CdSnSeO6 (P312)

CdSnSeO6 was derived from CdTiTeO6 (P312; itself a constructed crystal) by replacing Te by Se, then replacing Ti by Sn.

How was it computed?
Structure relaxed by HSE06 in our DFT code. Also run on that structure: G0W0@r2SCAN (VASP). Relaxed separately: r2SCAN (our DFT code).

Computing times, on virtual CPUs of a shared AMD EPYC server
Method | k-points | One run
HSE06 (our DFT code) | 6×6×5 | 79 s on 2 CPUs
r2SCAN (our DFT code) | 6×6×5 | 38 s on 1 CPU
LAK (VASP) | 6×6×5 | not given
B1WC (VASP) | 3×3×3 | not given
G0W0@r2SCAN (VASP) | 4×4×4 | not given
evGW0@r2SCAN (VASP) | 3×3×3 | not given
RPA@r2SCAN (VASP) | n/a | not given
One run is the wall time to compute the 9-atom cell from scratch, at fixed geometry with those k-points, plus any analysis of its bands, orbitals and charges, which differs between methods. Semilocal runs correct the energies, forces and stresses of B1WC (VASP) for a coarse k-mesh, and a single run's time leaves them out. The RPA's time for a cell covers about twenty starts of its program, on the primitive cell and several k-meshes, which count as one run.

The G0W0@r2SCAN k-mesh misses a band edge, which was reached by a step of 0.15 eV along the r2SCAN bands.

What does the calculation predict?
Property | Method and value
Band gap (eV) | HSE06 gives 2.94, G0W0@r2SCAN gives 3.23, r2SCAN gives 1.68
Formation energy (eV/atom) | HSE06 gives −1.018, r2SCAN gives −1.152
Volume per atom (Å³) | HSE06 gives 12.13, r2SCAN gives 12.13
Harmonic-mean electron mass (m_e) | r2SCAN gives 0.268
Harmonic-mean hole mass (m_e) | r2SCAN gives 1.39
Highest TO phonon at Γ (cm⁻¹) | HSE06 gives 708, r2SCAN gives 676

In HSE06 the gap is indirect. The self-consistent evGW0@r2SCAN in the program VASP gives a band gap of 3.40 eV. HLE16 in the program VASP disagrees on the harmonic-mean electron mass, giving 0.372 m_e. Local-orbital LDA in the program CP2K disagrees on the band gap, giving 0.84 eV.

What is known of its stability?
At 0 K, HSE06 finds no imaginary vibration at the zone centre. The RPA's numerical error is about 5 meV per atom in a crystal with a clear gap and 15 in one without, or at times three times that, so it doesn't resolve smaller differences. In RPA@r2SCAN (VASP), at the HSE06 geometry, this crystal's formation energy from the elements is −1.208 eV/atom.

Where are the atoms?
The crystal is trigonal (P312). Its primitive cell in extended XYZ format, in Å:
9
Lattice="5.1034 0 0 -2.5517 4.4197 0 0 0 4.8385" pbc="T T T"
O 1.882 0.161 1.389
O 4.023 1.55 1.389
O 1.75 2.709 1.389
O 3.353 2.709 3.449
O 3.221 0.161 3.449
O 1.08 1.55 3.449
Sn 0 2.946 2.419
Cd 0 0 0
Se 2.552 1.473 2.419